Relaxed crystal structures

Pb2TmSbO6 (R-3), relaxed in HSE06:
{"group": "R-3", "cell": {"a": 5.893, "c": 14.035}, "sites": [["Pb", "6c", 0, 0, 0.2643], ["Tm", "3a", 0, 0, 0], ["Sb", "3b", 0, 0, 0.5], ["O", "18f", 0.0287, 0.4558, 0.2511]]}

Pb2PrSbO6 (R-3), relaxed in HSE06:
{"group": "R-3", "cell": {"a": 6.172, "c": 14.075}, "sites": [["Pb", "6c", 0, 0, 0.2746], ["Pr", "3a", 0, 0, 0], ["Sb", "3b", 0, 0, 0.5], ["O", "18f", 0.0514, 0.4529, 0.2536]]}

Pb2ScSbO6 (Imm2), relaxed in HSE06:
{"group": "Imm2", "cell": {"a": 5.726, "b": 8.108, "c": 5.823}, "sites": [["Pb", "4d", 0, 0.2423, 0], ["Sc", "2a", 0, 0, 0.4585], ["Sb", "2b", 0, 0.5, 0.4413], ["O", "4c", 0.2437, 0, 0.1645], ["O", "4c", 0.2655, 0, 0.6869], ["O", "4d", 0, 0.2561, 0.4173]]}

Pb2LuTaO6 (I4/m), relaxed in HSE06:
{"group": "I4/m", "cell": {"a": 5.794, "c": 8.364}, "sites": [["Pb", "4d", 0, 0.5, 0.25], ["Lu", "2a", 0, 0, 0], ["Ta", "2b", 0, 0, 0.5], ["O", "4e", 0, 0, 0.2624], ["O", "8h", 0.2082, 0.319, 0]]}

Pb2LuTaO6 (Fm-3m), relaxed in HSE06:
{"group": "Fm-3m", "cell": {"a": 8.295}, "sites": [["Pb", "8c", 0.25, 0.25, 0.25], ["Lu", "4a", 0, 0, 0], ["Ta", "4b", 0.5, 0.5, 0.5], ["O", "24e", 0.2618, 0, 0]]}

TlPb2TaO6 (C2/m), relaxed in HSE06:
{"group": "C2/m", "cell": {"a": 9.946, "b": 5.836, "c": 5.991, "beta": 125.24}, "sites": [["Tl", "2a", 0, 0, 0], ["Pb", "4i", 0.2456, 0, 0.718], ["Ta", "2d", 0, 0.5, 0.5], ["O", "4i", 0.2669, 0, 0.1873], ["O", "8j", 0.054, 0.2597, 0.325]]}

NaPb2BiO6 (R3), relaxed in HSE06:
{"group": "R3", "cell": {"a": 5.834, "c": 14.615}, "sites": [["Na", "3a", 0, 0, 0], ["Pb", "3a", 0, 0, 0.2239], ["Pb", "3a", 0, 0, 0.7287], ["Bi", "3a", 0, 0, 0.508], ["O", "9b", 0.0705, 0.7206, 0.7962], ["O", "9b", 0.0902, 0.3697, 0.2866]]}
